Relaxed crystal structures

KCo2P2 (I4/mmm), relaxed in r2SCAN+rVV10:
{"group": "I4/mmm", "cell": {"a": 3.621, "c": 13.1}, "sites": [["K", "2a", 0, 0, 0], ["Co", "4d", 0, 0.5, 0.25], ["P", "4e", 0, 0, 0.342]]}

CaBe2Si2 (I4/mmm), relaxed in r2SCAN+rVV10:
{"group": "I4/mmm", "cell": {"a": 3.948, "c": 9.619}, "sites": [["Ca", "2a", 0, 0, 0], ["Be", "4d", 0, 0.5, 0.25], ["Si", "4e", 0, 0, 0.3764]]}

CaBe2Si2 (C2/m), no spin, relaxed in r2SCAN+rVV10:
{"group": "I2/m", "cell": {"a": 3.978, "b": 3.926, "c": 9.565, "beta": 91.68}, "sites": [["Ca", "2a", 0, 0, 0], ["Be", "4i", 0.4533, 0, 0.2518], ["Si", "4i", 0.9641, 0, 0.3743]]}

CaNi2B2 (I4/mmm), relaxed in r2SCAN+rVV10:
{"group": "I4/mmm", "cell": {"a": 3.497, "c": 9.95}, "sites": [["Ca", "2a", 0, 0, 0], ["Ni", "4d", 0, 0.5, 0.25], ["B", "4e", 0, 0, 0.3474]]}
